Relaxed surfaces of Ta17S3Se4 (P4mm)

Miller indices refer to the conventional cell with roughly a = 6.7 Å, c = 9.4 Å. A slab's termination, or an adsorbate's site, needn't be the most stable one. Unless it was free, the lattice is the bulk crystal's, which may come from another functional.

A (001) slab (6 S, 8 Se and 34 Ta atoms), relaxed in r2SCAN with the first 24 atoms held:
48
Lattice="6.6883 0 0 0 6.6883 0 0 0 32.3404" pbc="T T F"
Ta 1.678 1.678 12.228
Ta 5.01 1.678 12.228
Ta 1.678 5.01 12.228
Ta 5.01 5.01 12.228
Ta 3.344 3.344 13.805
Ta 0 0 13.916
Ta 3.344 0 13.874
Ta 0 3.344 13.874
Se 1.654 1.654 15.133
Se 5.034 1.654 15.133
Se 1.654 5.034 15.133
Se 5.034 5.034 15.133
Ta 0 0 17.207
S 3.344 0 17.813
S 0 3.344 17.813
S 3.344 3.344 17.751
Ta 1.647 1.647 18.734
Ta 5.041 1.647 18.734
Ta 1.647 5.041 18.734
Ta 5.041 5.041 18.734
Ta 0 0 20.431
Ta 3.344 0 20.45
Ta 0 3.344 20.45
Ta 3.344 3.344 20.403
Ta 0 0 7.6
S 3.344 0 8.011
S 0 3.344 8.011
S 3.344 3.344 7.993
Ta 1.631 1.631 8.994
Ta 5.058 1.631 8.994
Ta 1.631 5.058 8.994
Ta 5.058 5.058 8.994
Ta 0 0 10.707
Ta 3.344 0 10.688
Ta 0 3.344 10.688
Ta 3.344 3.344 10.656
Ta 1.674 1.674 21.99
Ta 5.014 1.674 21.99
Ta 1.674 5.014 21.99
Ta 5.014 5.014 21.99
Ta 0 0 23.614
Ta 3.344 0 23.611
Ta 0 3.344 23.611
Ta 3.344 3.344 23.605
Se 1.674 1.674 24.864
Se 5.014 1.674 24.864
Se 1.674 5.014 24.864
Se 5.014 5.014 24.864

A (111) slab (9 S, 12 Se and 51 Ta atoms), relaxed in r2SCAN with the first 32 atoms held:
72
Lattice="9.4587 0 0 4.7294 10.843 0 0 0 28.6265" pbc="T T F"
S 7.094 8.717 11.706
S 11.823 8.717 11.706
Ta 9.459 4.079 12.086
Ta 4.729 4.179 12.134
Ta 4.729 9.53 12.139
Ta 9.459 9.561 12.075
Se 2.39 5.274 12.665
Se 7.069 5.274 12.665
Ta 2.365 0.247 12.856
Ta 7.094 0.247 12.856
Ta 4.729 1.625 13.534
Ta 9.459 1.632 13.518
Ta 4.729 7.141 13.57
S 9.459 7.63 13.807
Ta 2.365 3.11 14.244
Ta 7.094 3.11 14.244
Ta 7.058 8.514 14.235
Ta 11.859 8.514 14.235
Se 9.459 4.232 14.816
Se 4.729 4.254 14.77
Ta 4.729 10.041 14.976
Ta 9.459 10.016 14.963
Ta 2.373 0.597 15.654
Ta 7.085 0.597 15.654
S 7.094 6.654 15.962
S 11.823 6.654 15.962
Ta 4.729 2.017 16.342
Ta 4.729 7.498 16.331
Ta 9.459 2.116 16.39
Ta 9.459 7.467 16.395
Se 2.339 3.211 16.921
Se 7.12 3.211 16.921
S 2.325 0.262 7.362
S 7.134 0.262 7.362
Ta 4.729 0.546 8.093
Ta 9.459 0.797 8.089
Ta 2.341 2.335 8.734
Ta 7.118 2.335 8.734
Se 9.459 6.347 9.037
Ta 4.729 3.533 9.333
Ta 9.459 3.672 9.298
Ta 9.459 9.072 9.461
S 4.729 9.616 9.53
Ta 2.276 5.002 10.032
Ta 7.183 5.002 10.032
Ta 7.155 10.506 9.952
Ta 11.762 10.506 9.952
Se 4.729 6.081 10.102
Ta 4.729 1.195 10.742
Ta 9.459 1.196 10.74
Ta 2.358 2.648 11.441
Ta 7.101 2.648 11.441
Ta 7.09 9.023 17.062
Ta 11.828 9.023 17.062
Ta 4.729 10.473 17.742
Ta 9.459 10.402 17.762
Ta 9.459 5.284 18.247
Ta 7.114 6.543 18.387
Ta 11.803 6.543 18.387
S 4.729 5.68 18.535
Ta 2.326 1.07 18.588
Ta 7.133 1.07 18.588
Se 4.729 2.142 19.06
Se 9.459 2.39 19.117
Ta 4.729 8.106 19.142
Ta 9.459 7.945 19.169
Ta 7.084 9.28 19.793
Ta 11.834 9.28 19.793
Ta 9.459 10.724 20.425
Ta 4.729 10.81 20.392
Se 2.371 0.566 21.36
Se 7.087 0.566 21.36

A (110) slab (9 S, 12 Se and 51 Ta atoms), relaxed in r2SCAN with the first 24 atoms held:
72
Lattice="9.4587 0 0 0 9.7573 0 0 0 26.759" pbc="T T F"
S 2.365 1.076 12.215
S 7.094 1.076 12.215
Ta 4.729 1.997 12.179
Ta 2.365 3.712 12.215
Ta 7.094 3.712 12.215
Ta 0 5.248 12.206
Ta 4.729 5.248 12.224
Ta 2.365 6.895 12.215
Ta 7.094 6.895 12.215
Se 0 8.153 12.241
Se 4.729 8.153 12.189
Ta 0 1.997 12.251
Ta 0 0.47 14.58
S 4.729 1.014 14.58
Ta 2.329 1.997 14.58
Ta 7.13 1.997 14.58
Ta 0 3.694 14.58
Ta 4.729 3.666 14.58
Ta 2.373 5.248 14.58
Ta 7.085 5.248 14.58
Ta 4.729 6.826 14.58
Ta 0 6.937 14.58
Se 2.339 8.153 14.58
Se 7.12 8.153 14.58
Se 0 7.667 7.043
Se 4.729 7.703 7.047
S 2.328 1.276 7.234
S 7.131 1.276 7.234
Ta 2.37 3.713 7.608
Ta 7.089 3.713 7.608
Ta 0 5.082 7.567
Ta 4.729 5.074 7.575
Ta 4.729 1.863 7.748
Ta 0 2.031 7.658
Ta 2.377 6.697 7.653
Ta 7.082 6.697 7.653
Ta 0 6.885 9.771
Ta 4.729 6.94 9.751
Se 2.438 8.255 9.799
Se 7.021 8.255 9.799
S 0 0.922 9.879
Ta 2.399 1.891 9.858
Ta 7.059 1.891 9.858
Ta 0 3.597 9.89
Ta 4.729 3.61 9.897
Ta 2.357 5.237 9.907
Ta 7.101 5.237 9.907
Ta 4.729 0.405 9.995
S 2.295 1.014 16.85
S 7.163 1.014 16.85
Ta 0 1.987 16.903
Ta 2.376 3.657 16.883
Ta 7.083 3.657 16.883
Ta 4.729 5.223 16.913
Ta 0 5.297 16.881
Ta 4.729 1.835 17.007
Se 0 8.19 16.963
Ta 2.46 6.982 17.055
Ta 6.999 6.982 17.055
Se 4.729 8.607 17.351
Ta 2.403 1.99 19.104
Ta 7.056 1.99 19.104
Ta 0 3.761 19.13
Ta 4.729 3.589 19.206
Ta 2.383 5.093 19.232
Ta 7.075 5.093 19.232
Ta 0 6.701 19.152
Ta 4.729 6.721 19.183
Ta 4.729 0.756 19.52
S 0 1.28 19.593
Se 2.348 7.686 19.812
Se 7.111 7.686 19.812

A (210) slab (12 S, 16 Se and 68 Ta atoms), relaxed in r2SCAN with the first 30 atoms held:
96
Lattice="9.7573 0 0 0 14.9555 0 0 0 26.897" pbc="T T F"
Ta 1.997 2.255 11.911
Se 8.153 2.251 11.921
Ta 5.248 9.713 11.942
Ta 5.248 2.241 11.953
Se 8.153 9.745 11.953
Ta 1.997 9.755 11.956
S 1.076 4.487 12.693
Ta 3.712 4.487 12.693
Ta 6.895 4.487 12.693
Ta 0.47 11.964 12.693
Ta 3.694 11.964 12.693
Ta 6.937 11.964 12.693
Ta 5.248 6.733 13.432
Ta 1.997 14.174 13.429
Ta 5.248 14.216 13.443
Se 8.153 14.184 13.433
Ta 1.997 6.719 13.474
Se 8.153 6.722 13.465
S 1.014 1.496 14.188
Ta 3.666 1.496 14.188
Ta 6.826 1.496 14.188
S 1.076 8.973 14.188
Ta 3.712 8.973 14.188
Ta 6.895 8.973 14.188
Ta 5.248 3.731 14.933
Ta 1.997 3.773 14.947
Se 8.153 3.763 14.944
Ta 1.997 11.228 14.902
Ta 5.248 11.214 14.944
Se 8.153 11.225 14.912
Se 5.354 11.332 7.522
Ta 5.079 3.723 7.681
Ta 2 3.721 7.874
S 1.246 6.152 7.972
S 1.396 13.651 8.053
Ta 3.719 5.931 8.339
Ta 6.632 5.882 8.392
Ta 3.791 13.311 8.388
Ta 6.706 13.397 8.469
Se 7.75 8.366 8.593
Se 7.957 0.853 8.703
Ta 5.162 0.725 8.965
Ta 2.138 0.828 9.016
Ta 5.138 8.182 9.026
Ta 2.117 8.167 9.136
S 1.333 10.426 9.516
Ta 6.805 3.029 9.639
Ta 0.404 2.791 9.702
Ta 3.83 10.544 9.675
Ta 3.643 3.019 9.817
Ta 6.834 10.574 9.757
Se 8.3 5.1 10.324
Ta 1.821 5.184 10.422
Ta 5.223 5.24 10.537
Ta 1.95 12.665 10.47
Se 8.294 12.651 10.459
Ta 5.279 12.751 10.579
Ta 6.991 0.001 11.125
Ta 6.886 7.484 11.126
S 1.052 0.009 11.189
S 0.967 7.486 11.242
Ta 3.696 14.948 11.219
Ta 3.637 7.475 11.252
S 1.023 13.508 15.634
Ta 3.64 5.982 15.694
Ta 6.996 6.009 15.714
Ta 3.676 13.449 15.656
Ta 6.883 13.402 15.731
Ta 0.331 5.66 16.205
Ta 5.262 0.729 16.327
Ta 5.217 8.201 16.262
Se 8.482 8.135 16.445
Ta 1.917 0.797 16.481
Ta 1.853 8.128 16.472
Ta 3.749 2.957 17.135
Ta 6.864 10.329 17.063
Ta 3.705 10.37 17.122
Ta 6.853 2.998 17.242
S 1.078 3.24 17.178
S 1.201 10.509 17.29
Ta 2.069 12.838 17.758
Ta 5.191 5.324 17.905
Ta 5.176 12.604 17.888
Ta 2.248 5.301 17.982
Se 8 5.314 18.14
Se 7.903 12.527 18.175
Ta 6.84 14.883 18.282
Ta 6.694 7.701 18.374
Ta 3.872 7.817 18.561
Ta 3.735 14.947 18.561
Ta 0.845 0.13 18.893
S 1.566 7.359 19.01
Ta 5.352 2.048 19.172
Ta 2.229 2.2 19.182
Se 8.302 1.802 19.261
Se 5.364 9.952 19.279

A (112) slab (12 S, 16 Se and 68 Ta atoms), relaxed in r2SCAN with the first 60 atoms held:
96
Lattice="9.4587 0 0 0 13.5894 0 0 0 31.7112" pbc="T T F"
Ta 2.356 0.477 12.052
Ta 7.103 0.477 12.052
Ta 0 7.343 12.122
Se 0 4.226 12.358
Se 4.729 4.19 12.395
S 4.729 7.734 12.5
Ta 2.365 11.317 12.681
Ta 7.094 11.317 12.681
Ta 0 1.609 13.15
Ta 4.729 1.689 13.227
Ta 2.329 8.439 13.184
Ta 7.13 8.439 13.184
Ta 0 12.426 13.744
Ta 4.729 12.414 13.756
Se 2.39 2.562 14.074
Se 7.069 2.562 14.074
S 2.365 6.132 14.241
S 7.094 6.132 14.241
Ta 4.729 9.638 14.346
Ta 0 9.658 14.366
Ta 2.365 0.013 14.896
Ta 7.094 0.013 14.896
Ta 0 6.818 14.857
Ta 4.729 6.769 14.908
Ta 2.373 10.774 15.448
Ta 7.085 10.774 15.448
Ta 4.729 4.052 15.518
Se 0 0.899 15.79
Se 4.729 0.934 15.754
S 0 4.442 15.896
Ta 2.365 8.025 16.077
Ta 7.094 8.025 16.077
Ta 4.729 11.907 16.546
Ta 2.4 5.148 16.58
Ta 7.058 5.148 16.58
Ta 0 11.986 16.623
Ta 4.729 9.134 17.139
Ta 0 9.122 17.152
Se 2.339 12.86 17.47
Se 7.12 12.86 17.47
S 2.365 2.841 17.637
S 7.094 2.841 17.637
Ta 0 6.346 17.742
Ta 4.729 6.366 17.762
Ta 0 3.477 18.304
Ta 4.729 3.526 18.252
Ta 2.365 10.31 18.292
Ta 7.094 10.31 18.292
Ta 2.356 7.482 18.844
Ta 7.103 7.482 18.844
Ta 0 0.76 18.914
Se 0 11.232 19.149
Se 4.729 11.196 19.186
S 4.729 1.15 19.292
Ta 2.365 4.734 19.472
Ta 7.094 4.734 19.472
Ta 0 8.615 19.941
Ta 2.329 1.856 19.976
Ta 7.13 1.856 19.976
Ta 4.729 8.695 20.019
S 2.323 13.092 7.489
S 7.136 13.092 7.489
Ta 4.729 13.212 8.279
Ta 0 13.392 8.328
Ta 4.729 10.682 8.868
S 0 10.967 9.076
Ta 2.353 1.089 9.403
Ta 7.105 1.089 9.403
Ta 2.424 11.73 9.771
Ta 7.035 11.73 9.771
Ta 0 2.105 10.388
Ta 4.729 2.069 10.384
S 2.366 9.394 10.806
S 7.093 9.394 10.806
Ta 0 12.909 10.955
Ta 4.729 12.954 10.989
Ta 0 10.038 11.497
Ta 4.729 10.158 11.473
Ta 2.378 3.145 11.562
Ta 7.08 3.145 11.562
Ta 0 5.795 20.543
Ta 4.729 5.842 20.548
Se 2.347 9.487 20.878
Se 7.112 9.487 20.878
Ta 0 2.936 21.035
Ta 4.729 3.121 21.069
Ta 2.359 6.93 21.742
Ta 7.1 6.93 21.742
Ta 2.339 4.001 22.099
Ta 7.12 4.001 22.099
Se 0 7.831 22.597
Se 4.729 7.855 22.601
Ta 4.729 5.233 23.145
Ta 0 5.244 23.165
Se 2.368 5.562 24.232
Se 7.09 5.562 24.232

A (211) slab (12 S, 16 Se and 68 Ta atoms), relaxed in r2SCAN with the first 36 atoms held:
96
Lattice="11.8296 0 0 -4.2665 12.9023 0 0 0 26.3335" pbc="T T F"
Ta 9.468 6.585 11.242
Ta 5.722 0.113 11.255
Ta 5.278 2.983 11.477
Ta -2.77 9.428 11.467
Ta 4.914 5.787 11.726
Ta -3.095 12.216 11.74
Ta 0.716 2.194 11.919
Ta 4.497 8.671 11.962
Ta 4.169 11.424 12.219
Se 7.66 1.549 12.319
Se -0.388 8.019 12.349
S 0.887 4.681 12.397
Ta 7.521 4.259 12.652
Ta -0.47 10.677 12.672
Ta 3.38 0.616 12.913
Ta 7.162 7.06 12.902
Ta 3.062 3.406 13.17
Ta 6.828 9.866 13.164
Ta 2.578 6.277 13.414
Ta 6.359 12.702 13.371
Se 1.523 12.118 13.733
S 10.775 2.352 13.808
Se 9.571 5.686 13.764
S 2.778 8.773 13.827
Ta 5.687 1.867 14.102
Ta -2.327 8.298 14.114
Ta 5.278 4.71 14.327
Ta -2.77 11.168 14.337
Ta 1.133 1.069 14.586
Ta 4.953 7.498 14.599
Ta 0.716 3.954 14.822
Ta 4.497 10.379 14.779
Ta 0.388 6.707 15.079
Se 7.66 3.301 15.209
Se -0.388 9.734 15.178
S 4.669 12.865 15.256
Se -1.022 9.883 7.282
Ta -1.321 12.813 7.692
Se 9.539 2.541 7.817
S 3.145 5.292 7.928
Ta 2.457 2.84 7.961
Ta 6.552 9.09 7.99
S 6.615 11.653 8.055
Ta 9.019 7.836 8.522
Ta 0.905 11.353 8.474
Ta 9.452 4.897 8.604
Ta 5.072 1.258 8.673
Ta -3.081 10.519 8.878
Ta 4.979 3.97 8.963
Ta 0.684 0.455 9.111
Se -0.466 6.49 9.087
Se 3.099 12.845 9.063
Ta 4.608 6.858 9.199
Ta 0.253 3.152 9.374
S 4.623 9.343 9.541
Ta 7.563 2.547 9.702
Ta -0.568 9.022 9.861
Ta 7.154 5.378 9.99
Ta -0.955 11.857 10.186
Ta 2.967 1.738 10.363
Ta 2.508 4.549 10.428
Ta 6.863 8.152 10.364
Ta 6.305 10.996 10.552
Se 1.509 10.395 10.825
Se 9.586 3.94 10.921
S 2.714 7.063 10.898
S 10.791 0.558 10.955
Ta -0.518 12.404 15.549
Ta 3.452 2.309 15.662
Ta 7.642 5.923 15.667
Ta 7.171 8.794 15.709
Ta 3.045 5.102 15.925
Ta 6.798 11.638 16.001
Ta 10.571 1.656 16.176
Ta 2.582 7.93 16.201
Se -2.095 7.324 16.686
Ta -2.473 10.023 16.937
Ta 5.69 3.413 17.034
S 2.849 10.361 16.952
Ta 5.263 6.387 17.142
Ta -2.846 12.897 17.174
Ta 1.266 2.735 17.355
Ta 0.728 5.45 17.364
Ta 5.055 9.273 17.397
Ta 4.505 12.346 17.597
Ta 8.692 2.473 17.914
Ta 4.01 1.259 18.007
S -0.966 3.528 18.093
Ta 7.432 7.888 18.134
Se -0.712 11.571 18.149
S 2.893 6.443 18.185
Se 6.651 1.038 18.335
Se 7.453 5.079 18.277
Ta 3.456 3.969 18.361
Ta 7.063 10.748 18.448
Ta 10.893 0.778 18.591
